Relaxed structures from a DFT study of atomic H adsorbed on Ir(111) precovered with 2.9 CH2CHCH2 per nm²

They can include metastable forms and reference structures, such as a clean host or a free molecule. Learned potentials proposed many of the starting structures, and made any amorphous part.

A slab (C9H16Ir96), relaxed in rev-vdW-DF2 with the first 64 atoms held:
121
Lattice="10.9144 0 0 -5.4572 9.4522 0 0 0 27.5" pbc="T T F"
Ir 1.364 0.788 6
Ir 4.093 0.788 6
Ir 6.822 0.788 6
Ir 9.55 0.788 6
Ir 0 3.151 6
Ir 2.729 3.151 6
Ir 5.457 3.151 6
Ir 8.186 3.151 6
Ir -1.364 5.514 6
Ir 1.364 5.514 6
Ir 4.093 5.514 6
Ir 6.822 5.514 6
Ir -2.729 7.877 6
Ir 0 7.877 6
Ir 2.729 7.877 6
Ir 5.457 7.877 6
Ir 0 0 8.228
Ir 2.729 0 8.228
Ir 5.457 0 8.228
Ir 8.186 0 8.228
Ir -1.364 2.363 8.228
Ir 1.364 2.363 8.228
Ir 4.093 2.363 8.228
Ir 6.822 2.363 8.228
Ir -2.729 4.726 8.228
Ir 0 4.726 8.228
Ir 2.729 4.726 8.228
Ir 5.457 4.726 8.228
Ir -4.093 7.089 8.228
Ir -1.364 7.089 8.228
Ir 1.364 7.089 8.228
Ir 4.093 7.089 8.228
Ir 0 1.575 10.456
Ir 2.729 1.575 10.456
Ir 5.457 1.575 10.456
Ir 8.186 1.575 10.456
Ir -1.364 3.938 10.456
Ir 1.364 3.938 10.456
Ir 4.093 3.938 10.456
Ir 6.822 3.938 10.456
Ir -2.729 6.301 10.456
Ir 0 6.301 10.456
Ir 2.729 6.301 10.456
Ir 5.457 6.301 10.456
Ir -4.093 8.665 10.456
Ir -1.364 8.665 10.456
Ir 1.364 8.665 10.456
Ir 4.093 8.665 10.456
Ir 1.364 0.788 12.684
Ir 4.093 0.788 12.684
Ir 6.822 0.788 12.684
Ir 9.55 0.788 12.684
Ir 0 3.151 12.684
Ir 2.729 3.151 12.684
Ir 5.457 3.151 12.684
Ir 8.186 3.151 12.684
Ir -1.364 5.514 12.684
Ir 1.364 5.514 12.684
Ir 4.093 5.514 12.684
Ir 6.822 5.514 12.684
Ir -2.729 7.877 12.684
Ir 0 7.877 12.684
Ir 2.729 7.877 12.684
Ir 5.457 7.877 12.684
Ir 8.192 0.01 14.934
Ir 1.359 2.36 14.895
Ir 4.1 2.368 14.901
Ir 6.84 2.351 14.902
Ir 9.547 2.363 14.909
Ir -2.716 4.718 14.891
Ir -0.004 4.73 14.925
Ir 2.743 4.732 14.895
Ir 5.455 4.73 14.915
Ir -1.357 7.09 14.918
Ir 1.363 7.079 14.904
Ir 4.102 7.084 14.911
Ir 6.807 7.071 14.918
Ir -2.711 9.433 14.92
Ir -0.002 9.442 14.898
Ir 5.451 9.439 14.893
Ir 0.055 1.559 17.048
Ir 5.453 1.578 17.044
Ir 6.84 3.927 17.037
Ir -2.739 6.282 17.044
Ir 2.705 6.306 17.047
Ir 1.373 8.668 17.041
Ir 2.728 1.592 17.063
Ir -1.364 3.937 17.147
Ir 1.383 3.922 17.06
Ir -4.09 8.666 17.056
Ir 4.107 8.658 17.129
Ir 4.098 3.91 17.167
Ir 0.006 6.284 17.181
Ir 8.183 1.567 17.298
Ir 5.477 6.291 17.282
Ir -1.366 8.676 17.281
H 4.092 8.646 18.735
C -1.512 3.567 19.247
C 9.11 2.124 19.281
C 4.279 4.246 19.265
C 4.532 5.695 19.287
C -0.177 6.67 19.267
C -0.431 8.123 19.283
C 7.811 1.557 19.426
C 5.816 6.299 19.417
C -1.723 8.713 19.413
H 9.967 1.463 19.468
H 3.658 6.338 19.459
H 0.436 8.769 19.47
H 6.979 2.21 19.708
H 5.111 3.648 19.663
H -0.543 3.817 19.698
H 3.326 3.964 19.732
H -2.321 4.185 19.663
H 6.661 5.662 19.7
H -1.017 6.091 19.67
H -2.561 8.067 19.692
H 3.657 0.289 19.777
H 7.741 0.536 19.808
H 0.767 6.39 19.755
H 5.87 7.325 19.792

A slab (C9H16Ir96), relaxed in rev-vdW-DF2 with the first 64 atoms held:
121
Lattice="10.9144 0 0 -5.4572 9.4522 0 0 0 27.5" pbc="T T F"
Ir 1.364 0.788 6
Ir 4.093 0.788 6
Ir 6.822 0.788 6
Ir 9.55 0.788 6
Ir 0 3.151 6
Ir 2.729 3.151 6
Ir 5.457 3.151 6
Ir 8.186 3.151 6
Ir -1.364 5.514 6
Ir 1.364 5.514 6
Ir 4.093 5.514 6
Ir 6.822 5.514 6
Ir -2.729 7.877 6
Ir 0 7.877 6
Ir 2.729 7.877 6
Ir 5.457 7.877 6
Ir 0 0 8.228
Ir 2.729 0 8.228
Ir 5.457 0 8.228
Ir 8.186 0 8.228
Ir -1.364 2.363 8.228
Ir 1.364 2.363 8.228
Ir 4.093 2.363 8.228
Ir 6.822 2.363 8.228
Ir -2.729 4.726 8.228
Ir 0 4.726 8.228
Ir 2.729 4.726 8.228
Ir 5.457 4.726 8.228
Ir -4.093 7.089 8.228
Ir -1.364 7.089 8.228
Ir 1.364 7.089 8.228
Ir 4.093 7.089 8.228
Ir 0 1.575 10.456
Ir 2.729 1.575 10.456
Ir 5.457 1.575 10.456
Ir 8.186 1.575 10.456
Ir -1.364 3.938 10.456
Ir 1.364 3.938 10.456
Ir 4.093 3.938 10.456
Ir 6.822 3.938 10.456
Ir -2.729 6.301 10.456
Ir 0 6.301 10.456
Ir 2.729 6.301 10.456
Ir 5.457 6.301 10.456
Ir -4.093 8.665 10.456
Ir -1.364 8.665 10.456
Ir 1.364 8.665 10.456
Ir 4.093 8.665 10.456
Ir 1.364 0.788 12.684
Ir 4.093 0.788 12.684
Ir 6.822 0.788 12.684
Ir 9.55 0.788 12.684
Ir 0 3.151 12.684
Ir 2.729 3.151 12.684
Ir 5.457 3.151 12.684
Ir 8.186 3.151 12.684
Ir -1.364 5.514 12.684
Ir 1.364 5.514 12.684
Ir 4.093 5.514 12.684
Ir 6.822 5.514 12.684
Ir -2.729 7.877 12.684
Ir 0 7.877 12.684
Ir 2.729 7.877 12.684
Ir 5.457 7.877 12.684
Ir 5.46 0.007 14.908
Ir 8.202 0 14.897
Ir 4.107 2.348 14.906
Ir 6.813 2.347 14.923
Ir -1.346 2.371 14.902
Ir 1.37 2.372 14.911
Ir -2.715 4.723 14.902
Ir 0.001 4.712 14.907
Ir 2.721 4.708 14.916
Ir 5.463 4.742 14.922
Ir -1.356 7.096 14.904
Ir 1.378 7.084 14.885
Ir 4.111 7.091 14.906
Ir 6.811 7.082 14.912
Ir -2.71 9.449 14.901
Ir 5.463 9.441 14.905
Ir 4.112 3.932 17.049
Ir 0.019 6.329 17.041
Ir 2.714 6.294 17.042
Ir 1.412 8.637 17.046
Ir -0.018 1.564 17.067
Ir 2.754 1.587 17.063
Ir 8.216 1.567 17.057
Ir 6.852 3.926 17.056
Ir -2.7 6.302 17.055
Ir -4.053 8.64 17.064
Ir -1.37 3.928 17.168
Ir -1.34 8.648 17.163
Ir 4.102 8.664 17.181
Ir 5.491 1.581 17.293
Ir 1.392 3.956 17.316
Ir 5.488 6.271 17.297
H 1.344 0.766 18.105
C 5.458 0.51 19.291
C -0.964 3.95 19.267
C 0.417 4.464 19.297
C 4.605 6.839 19.297
C 4.32 8.287 19.269
C -1.109 8.991 19.26
C 5.306 1.921 19.425
C 1.586 3.659 19.445
C 5.901 6.26 19.424
H 6.456 0.096 19.486
H 0.525 5.542 19.479
H 3.745 6.188 19.5
H 4.322 2.315 19.694
H 1.462 2.611 19.728
H -1.061 2.931 19.664
H -1.688 4.632 19.733
H 6.745 6.91 19.678
H -0.855 8.034 19.735
H 5.145 8.901 19.656
H -2.053 9.393 19.654
H 6.152 2.503 19.798
H 2.494 4.128 19.834
H 5.985 5.237 19.801
H 3.373 8.543 19.762

A slab (C9H16Ir96), relaxed in rev-vdW-DF2 with the first 64 atoms held:
121
Lattice="10.9144 0 0 -5.4572 9.4522 0 0 0 27.5" pbc="T T F"
Ir 1.364 0.788 6
Ir 4.093 0.788 6
Ir 6.822 0.788 6
Ir 9.55 0.788 6
Ir 0 3.151 6
Ir 2.729 3.151 6
Ir 5.457 3.151 6
Ir 8.186 3.151 6
Ir -1.364 5.514 6
Ir 1.364 5.514 6
Ir 4.093 5.514 6
Ir 6.822 5.514 6
Ir -2.729 7.877 6
Ir 0 7.877 6
Ir 2.729 7.877 6
Ir 5.457 7.877 6
Ir 0 0 8.228
Ir 2.729 0 8.228
Ir 5.457 0 8.228
Ir 8.186 0 8.228
Ir -1.364 2.363 8.228
Ir 1.364 2.363 8.228
Ir 4.093 2.363 8.228
Ir 6.822 2.363 8.228
Ir -2.729 4.726 8.228
Ir 0 4.726 8.228
Ir 2.729 4.726 8.228
Ir 5.457 4.726 8.228
Ir -4.093 7.089 8.228
Ir -1.364 7.089 8.228
Ir 1.364 7.089 8.228
Ir 4.093 7.089 8.228
Ir 0 1.575 10.456
Ir 2.729 1.575 10.456
Ir 5.457 1.575 10.456
Ir 8.186 1.575 10.456
Ir -1.364 3.938 10.456
Ir 1.364 3.938 10.456
Ir 4.093 3.938 10.456
Ir 6.822 3.938 10.456
Ir -2.729 6.301 10.456
Ir 0 6.301 10.456
Ir 2.729 6.301 10.456
Ir 5.457 6.301 10.456
Ir -4.093 8.665 10.456
Ir -1.364 8.665 10.456
Ir 1.364 8.665 10.456
Ir 4.093 8.665 10.456
Ir 1.364 0.788 12.684
Ir 4.093 0.788 12.684
Ir 6.822 0.788 12.684
Ir 9.55 0.788 12.684
Ir 0 3.151 12.684
Ir 2.729 3.151 12.684
Ir 5.457 3.151 12.684
Ir 8.186 3.151 12.684
Ir -1.364 5.514 12.684
Ir 1.364 5.514 12.684
Ir 4.093 5.514 12.684
Ir 6.822 5.514 12.684
Ir -2.729 7.877 12.684
Ir 0 7.877 12.684
Ir 2.729 7.877 12.684
Ir 5.457 7.877 12.684
Ir 0.002 0.004 14.898
Ir -1.35 2.363 14.904
Ir 1.364 2.373 14.916
Ir 4.112 2.358 14.911
Ir 6.817 2.361 14.902
Ir -2.718 4.733 14.899
Ir 0.014 4.729 14.91
Ir 2.712 4.716 14.922
Ir 5.458 4.735 14.898
Ir -1.362 7.076 14.913
Ir 1.364 7.091 14.919
Ir 4.107 7.078 14.921
Ir 6.819 7.077 14.918
Ir -2.716 9.446 14.88
Ir 2.719 9.441 14.897
Ir 0.014 9.451 14.918
Ir 2.758 1.547 17.048
Ir 8.218 1.589 17.041
Ir -1.387 3.947 17.048
Ir 6.825 3.918 17.039
Ir -4.082 8.696 17.044
Ir -1.395 8.665 17.049
Ir 4.103 3.944 17.051
Ir 0.003 6.309 17.123
Ir 2.742 6.305 17.061
Ir 4.097 8.678 17.057
Ir 0.012 1.55 17.168
Ir -2.724 6.316 17.171
Ir 1.379 8.653 17.168
Ir 5.462 1.583 17.303
Ir 1.382 3.933 17.262
Ir 5.447 6.305 17.29
H -0.015 6.315 18.727
C 6.404 1.018 19.291
C 0.202 1.888 19.265
C 0.444 3.339 19.284
C 6.413 5.812 19.296
C -3.118 6.319 19.264
C 1.216 9.021 19.263
C 5.109 1.599 19.431
C 1.725 3.95 19.402
C 5.247 6.621 19.421
H 7.27 1.67 19.476
H -0.432 3.977 19.46
H 6.302 4.736 19.489
H -3.017 7.344 19.646
H 4.274 0.946 19.707
H 1.042 1.296 19.654
H -0.745 1.601 19.742
H 2.575 3.32 19.68
H -2.398 5.643 19.745
H 5.371 7.677 19.683
H 0.39 8.416 19.658
H 2.173 8.75 19.73
H 5.032 2.62 19.817
H 1.775 4.979 19.769
H 4.329 6.164 19.8

A slab (C9H16Ir96), relaxed in rev-vdW-DF2 with the first 64 atoms held:
121
Lattice="10.9144 0 0 -5.4572 9.4522 0 0 0 27.5" pbc="T T F"
Ir 1.364 0.788 6
Ir 4.093 0.788 6
Ir 6.822 0.788 6
Ir 9.55 0.788 6
Ir 0 3.151 6
Ir 2.729 3.151 6
Ir 5.457 3.151 6
Ir 8.186 3.151 6
Ir -1.364 5.514 6
Ir 1.364 5.514 6
Ir 4.093 5.514 6
Ir 6.822 5.514 6
Ir -2.729 7.877 6
Ir 0 7.877 6
Ir 2.729 7.877 6
Ir 5.457 7.877 6
Ir 0 0 8.228
Ir 2.729 0 8.228
Ir 5.457 0 8.228
Ir 8.186 0 8.228
Ir -1.364 2.363 8.228
Ir 1.364 2.363 8.228
Ir 4.093 2.363 8.228
Ir 6.822 2.363 8.228
Ir -2.729 4.726 8.228
Ir 0 4.726 8.228
Ir 2.729 4.726 8.228
Ir 5.457 4.726 8.228
Ir -4.093 7.089 8.228
Ir -1.364 7.089 8.228
Ir 1.364 7.089 8.228
Ir 4.093 7.089 8.228
Ir 0 1.575 10.456
Ir 2.729 1.575 10.456
Ir 5.457 1.575 10.456
Ir 8.186 1.575 10.456
Ir -1.364 3.938 10.456
Ir 1.364 3.938 10.456
Ir 4.093 3.938 10.456
Ir 6.822 3.938 10.456
Ir -2.729 6.301 10.456
Ir 0 6.301 10.456
Ir 2.729 6.301 10.456
Ir 5.457 6.301 10.456
Ir -4.093 8.665 10.456
Ir -1.364 8.665 10.456
Ir 1.364 8.665 10.456
Ir 4.093 8.665 10.456
Ir 1.364 0.788 12.684
Ir 4.093 0.788 12.684
Ir 6.822 0.788 12.684
Ir 9.55 0.788 12.684
Ir 0 3.151 12.684
Ir 2.729 3.151 12.684
Ir 5.457 3.151 12.684
Ir 8.186 3.151 12.684
Ir -1.364 5.514 12.684
Ir 1.364 5.514 12.684
Ir 4.093 5.514 12.684
Ir 6.822 5.514 12.684
Ir -2.729 7.877 12.684
Ir 0 7.877 12.684
Ir 2.729 7.877 12.684
Ir 5.457 7.877 12.684
Ir 8.189 0.01 14.931
Ir 1.37 2.36 14.873
Ir 4.102 2.379 14.91
Ir 6.827 2.353 14.89
Ir 9.542 2.362 14.919
Ir -2.717 4.726 14.897
Ir -0.013 4.722 14.924
Ir 2.74 4.729 14.915
Ir 5.464 4.707 14.912
Ir -4.091 7.096 14.905
Ir -1.356 7.101 14.897
Ir 1.375 7.079 14.915
Ir 4.091 7.079 14.893
Ir -5.444 9.438 14.911
Ir -2.725 9.44 14.918
Ir -0.003 9.44 14.912
Ir 0.042 1.561 17.049
Ir 2.719 1.604 17.046
Ir 1.36 3.903 17.049
Ir -2.723 6.274 17.042
Ir 5.487 6.304 17.042
Ir 5.47 1.563 17.053
Ir 6.82 3.936 17.058
Ir -0.002 6.294 17.101
Ir 4.105 8.642 17.056
Ir 1.378 8.66 17.112
Ir 8.192 1.536 17.178
Ir -1.325 3.946 17.189
Ir 2.753 6.279 17.158
Ir -1.376 8.694 17.16
Ir 4.111 3.909 17.306
Ir -4.108 8.656 17.308
H 0.722 7.461 18.268
C 8.282 1.617 19.328
C 8.354 3.053 19.297
C -1.35 3.828 19.337
C 4.09 4.985 19.3
C 2.968 5.937 19.257
C -3.156 8.179 19.296
C -1.786 8.72 19.257
C 3.96 3.571 19.435
H 7.405 3.605 19.397
C -4.341 8.96 19.434
H 5.083 5.418 19.484
H -3.242 7.1 19.487
H 3.743 0.299 19.631
H 2.024 5.519 19.635
H 1.215 0.563 19.707
H 9.182 1.106 19.688
H 7.353 1.192 19.718
H 2.983 3.162 19.708
H -0.459 3.301 19.696
H -1.445 4.845 19.733
H 3.195 6.903 19.727
H -1.048 8.068 19.744
H 4.812 2.997 19.811
H 5.666 8.478 19.809

A slab (C9H15Ir96), relaxed in rev-vdW-DF2 with the first 64 atoms held:
120
Lattice="10.9144 0 0 -5.4572 9.4522 0 0 0 27.5" pbc="T T F"
Ir 1.364 0.788 6
Ir 4.093 0.788 6
Ir 6.822 0.788 6
Ir 9.55 0.788 6
Ir 0 3.151 6
Ir 2.729 3.151 6
Ir 5.457 3.151 6
Ir 8.186 3.151 6
Ir -1.364 5.514 6
Ir 1.364 5.514 6
Ir 4.093 5.514 6
Ir 6.822 5.514 6
Ir -2.729 7.877 6
Ir 0 7.877 6
Ir 2.729 7.877 6
Ir 5.457 7.877 6
Ir 0 0 8.228
Ir 2.729 0 8.228
Ir 5.457 0 8.228
Ir 8.186 0 8.228
Ir -1.364 2.363 8.228
Ir 1.364 2.363 8.228
Ir 4.093 2.363 8.228
Ir 6.822 2.363 8.228
Ir -2.729 4.726 8.228
Ir 0 4.726 8.228
Ir 2.729 4.726 8.228
Ir 5.457 4.726 8.228
Ir -4.093 7.089 8.228
Ir -1.364 7.089 8.228
Ir 1.364 7.089 8.228
Ir 4.093 7.089 8.228
Ir 0 1.575 10.456
Ir 2.729 1.575 10.456
Ir 5.457 1.575 10.456
Ir 8.186 1.575 10.456
Ir -1.364 3.938 10.456
Ir 1.364 3.938 10.456
Ir 4.093 3.938 10.456
Ir 6.822 3.938 10.456
Ir -2.729 6.301 10.456
Ir 0 6.301 10.456
Ir 2.729 6.301 10.456
Ir 5.457 6.301 10.456
Ir -4.093 8.665 10.456
Ir -1.364 8.665 10.456
Ir 1.364 8.665 10.456
Ir 4.093 8.665 10.456
Ir 1.364 0.788 12.684
Ir 4.093 0.788 12.684
Ir 6.822 0.788 12.684
Ir 9.55 0.788 12.684
Ir 0 3.151 12.684
Ir 2.729 3.151 12.684
Ir 5.457 3.151 12.684
Ir 8.186 3.151 12.684
Ir -1.364 5.514 12.684
Ir 1.364 5.514 12.684
Ir 4.093 5.514 12.684
Ir 6.822 5.514 12.684
Ir -2.729 7.877 12.684
Ir 0 7.877 12.684
Ir 2.729 7.877 12.684
Ir 5.457 7.877 12.684
Ir 8.185 0.014 14.921
Ir -1.367 2.368 14.91
Ir 1.363 2.367 14.894
Ir 4.102 2.368 14.904
Ir 6.839 2.354 14.902
Ir -2.717 4.718 14.893
Ir -0.005 4.731 14.927
Ir 2.741 4.726 14.895
Ir 5.456 4.729 14.917
Ir -1.356 7.091 14.92
Ir 1.361 7.077 14.907
Ir 4.101 7.078 14.898
Ir 6.812 7.071 14.919
Ir -2.705 9.436 14.918
Ir -0.006 9.444 14.897
Ir 5.46 9.445 14.881
Ir 5.456 1.579 17.048
Ir 6.84 3.929 17.044
Ir -2.74 6.282 17.046
Ir 2.714 6.317 17.049
Ir 1.389 8.672 17.042
Ir 0.051 1.551 17.052
Ir 2.727 1.594 17.066
Ir 1.383 3.925 17.062
Ir -4.103 8.67 17.058
Ir 4.114 8.663 17.058
Ir -1.366 3.938 17.151
Ir 4.1 3.915 17.171
Ir 0.008 6.286 17.182
Ir 8.197 1.552 17.306
Ir 5.47 6.312 17.29
Ir -1.367 8.677 17.278
C 9.121 2.113 19.287
C -1.508 3.558 19.25
C 4.278 4.27 19.265
C 4.524 5.722 19.289
C -0.177 6.674 19.268
C -0.436 8.125 19.282
C 7.823 1.542 19.434
C 5.806 6.331 19.423
C -1.728 8.712 19.411
H 9.981 1.458 19.479
H 3.646 6.36 19.469
H 0.429 8.773 19.472
H 6.99 2.194 19.713
H 5.115 3.682 19.666
H -0.54 3.813 19.702
H 3.328 3.983 19.735
H -2.32 4.17 19.671
H 6.652 5.696 19.709
H -1.016 6.091 19.67
H -2.565 8.064 19.688
H 3.648 0.287 19.775
H 7.753 0.522 19.821
H 0.768 6.397 19.755
H 5.859 7.357 19.797
